Relaxed surfaces of Ag14Pt8F (P2/m)

Miller indices refer to the conventional cell with roughly a = 4.9 Å, b = 2.8 Å, c = 27.3 Å, beta = 90.0°. A slab's termination, or an adsorbate's site, needn't be the most stable one. Unless it was free, the lattice is the bulk crystal's, which may come from another functional.

A (001) slab with O added as an adsorbate (28 Ag, 2 F, 1 O and 16 Pt atoms), relaxed in RPBE with the first 41 atoms held:
47
Lattice="4.9656 0 0 0 5.7457 0 0 0 42.4025" pbc="T T F"
F 0.023 0 6.271
Ag 1.671 0 7.945
Ag 4.109 1.469 7.911
Ag 4.109 4.276 7.911
Ag 1.64 2.873 7.992
Ag 3.29 0 10.363
Ag 0.815 1.431 10.394
Ag 3.318 2.873 10.353
Ag 0.815 4.315 10.394
Pt 4.95 0 12.772
Pt 2.478 1.441 12.769
Pt 4.958 2.873 12.775
Pt 2.478 4.305 12.769
Ag 1.651 0 15.162
Ag 4.134 1.437 15.169
Ag 1.649 2.873 15.166
Ag 4.134 4.309 15.169
Pt 3.307 0 17.557
Pt 0.825 1.438 17.559
Pt 3.309 2.873 17.558
Pt 0.825 4.308 17.559
Ag 0 0 19.948
Ag 2.483 1.436 19.951
Ag 0 2.873 19.954
Ag 2.483 4.309 19.951
Pt 1.657 0 22.345
Pt 4.14 1.435 22.343
Pt 1.659 2.873 22.345
Pt 4.14 4.311 22.343
Ag 3.316 0 24.736
Ag 0.832 1.436 24.734
Ag 3.315 2.873 24.741
Ag 0.832 4.309 24.734
Pt 0.008 0 27.128
Pt 2.488 1.432 27.134
Pt 0.015 2.873 27.131
Pt 2.488 4.314 27.134
Ag 1.648 0 29.55
Ag 4.151 1.442 29.508
Ag 1.675 2.873 29.539
Ag 4.151 4.304 29.508
Ag 3.418 5.628 31.843
Ag 0.741 1.533 31.921
Ag 3.193 2.867 32.051
O 2.3 0.928 33.385
Ag 1.135 4.953 33.631
F 4.821 3.279 33.694

A (001) slab with O2H added as an adsorbate (28 Ag, 2 F, 1 H, 2 O and 16 Pt atoms), relaxed in RPBE with the first 41 atoms held:
49
Lattice="4.9656 0 0 0 5.7457 0 0 0 42.4025" pbc="T T F"
F 0.023 0 6.271
Ag 1.671 0 7.945
Ag 4.109 1.469 7.911
Ag 4.109 4.276 7.911
Ag 1.64 2.873 7.992
Ag 3.29 0 10.363
Ag 0.815 1.431 10.394
Ag 3.318 2.873 10.353
Ag 0.815 4.315 10.394
Pt 4.95 0 12.772
Pt 2.478 1.441 12.769
Pt 4.958 2.873 12.775
Pt 2.478 4.305 12.769
Ag 1.651 0 15.162
Ag 4.134 1.437 15.169
Ag 1.649 2.873 15.166
Ag 4.134 4.309 15.169
Pt 3.307 0 17.557
Pt 0.825 1.438 17.559
Pt 3.309 2.873 17.558
Pt 0.825 4.308 17.559
Ag 0 0 19.948
Ag 2.483 1.436 19.951
Ag 0 2.873 19.954
Ag 2.483 4.309 19.951
Pt 1.657 0 22.345
Pt 4.14 1.435 22.343
Pt 1.659 2.873 22.345
Pt 4.14 4.311 22.343
Ag 3.316 0 24.736
Ag 0.832 1.436 24.734
Ag 3.315 2.873 24.741
Ag 0.832 4.309 24.734
Pt 0.008 0 27.128
Pt 2.488 1.432 27.134
Pt 0.015 2.873 27.131
Pt 2.488 4.314 27.134
Ag 1.648 0 29.55
Ag 4.151 1.442 29.508
Ag 1.675 2.873 29.539
Ag 4.151 4.304 29.508
Ag 3.319 0.006 31.937
Ag 3.297 2.865 31.885
Ag 0.852 1.456 32.045
Ag 0.881 4.299 31.974
F 4.477 3.01 33.748
O 0.744 5.733 33.809
O 4.312 5.574 34.199
H 4.288 4.575 34.316

A (001) slab with O2H added as an adsorbate (28 Ag, 2 F, 1 H, 2 O and 16 Pt atoms), relaxed in RPBE with the first 41 atoms held:
49
Lattice="4.9656 0 0 0 5.7457 0 0 0 42.4025" pbc="T T F"
F 0.023 0 6.271
Ag 1.671 0 7.945
Ag 4.109 1.469 7.911
Ag 4.109 4.276 7.911
Ag 1.64 2.873 7.992
Ag 3.29 0 10.363
Ag 0.815 1.431 10.394
Ag 3.318 2.873 10.353
Ag 0.815 4.315 10.394
Pt 4.95 0 12.772
Pt 2.478 1.441 12.769
Pt 4.958 2.873 12.775
Pt 2.478 4.305 12.769
Ag 1.651 0 15.162
Ag 4.134 1.437 15.169
Ag 1.649 2.873 15.166
Ag 4.134 4.309 15.169
Pt 3.307 0 17.557
Pt 0.825 1.438 17.559
Pt 3.309 2.873 17.558
Pt 0.825 4.308 17.559
Ag 0 0 19.948
Ag 2.483 1.436 19.951
Ag 0 2.873 19.954
Ag 2.483 4.309 19.951
Pt 1.657 0 22.345
Pt 4.14 1.435 22.343
Pt 1.659 2.873 22.345
Pt 4.14 4.311 22.343
Ag 3.316 0 24.736
Ag 0.832 1.436 24.734
Ag 3.315 2.873 24.741
Ag 0.832 4.309 24.734
Pt 0.008 0 27.128
Pt 2.488 1.432 27.134
Pt 0.015 2.873 27.131
Pt 2.488 4.314 27.134
Ag 1.648 0 29.55
Ag 4.151 1.442 29.508
Ag 1.675 2.873 29.539
Ag 4.151 4.304 29.508
Ag 3.307 2.894 31.93
Ag 3.387 5.697 31.896
Ag 0.797 1.469 32.031
Ag 0.893 4.366 31.976
O 2.645 1.276 33.567
F 4.888 3.216 33.708
H 3.802 2.155 34.777
O 3.078 1.489 34.916

A (001) slab (28 Ag, 2 F and 16 Pt atoms), relaxed in RPBE with the first 41 atoms held:
46
Lattice="4.9656 0 0 0 5.7457 0 0 0 42.4025" pbc="T T F"
F 0.023 0 6.271
Ag 1.671 0 7.945
Ag 4.109 1.469 7.911
Ag 4.109 4.276 7.911
Ag 1.64 2.873 7.992
Ag 3.29 0 10.363
Ag 0.815 1.431 10.394
Ag 3.318 2.873 10.353
Ag 0.815 4.315 10.394
Pt 4.95 0 12.772
Pt 2.478 1.441 12.769
Pt 4.958 2.873 12.775
Pt 2.478 4.305 12.769
Ag 1.651 0 15.162
Ag 4.134 1.437 15.169
Ag 1.649 2.873 15.166
Ag 4.134 4.309 15.169
Pt 3.307 0 17.557
Pt 0.825 1.438 17.559
Pt 3.309 2.873 17.558
Pt 0.825 4.308 17.559
Ag 0 0 19.948
Ag 2.483 1.436 19.951
Ag 0 2.873 19.954
Ag 2.483 4.309 19.951
Pt 1.657 0 22.345
Pt 4.14 1.435 22.343
Pt 1.659 2.873 22.345
Pt 4.14 4.311 22.343
Ag 3.316 0 24.736
Ag 0.832 1.436 24.734
Ag 3.315 2.873 24.741
Ag 0.832 4.309 24.734
Pt 0.008 0 27.128
Pt 2.488 1.432 27.134
Pt 0.015 2.873 27.131
Pt 2.488 4.314 27.134
Ag 1.648 0 29.55
Ag 4.151 1.442 29.508
Ag 1.675 2.873 29.539
Ag 4.151 4.304 29.508
Ag 3.327 0.006 31.912
Ag 0.859 1.408 32
Ag 3.296 2.878 31.967
Ag 0.86 4.351 31.998
F 4.951 2.884 33.637
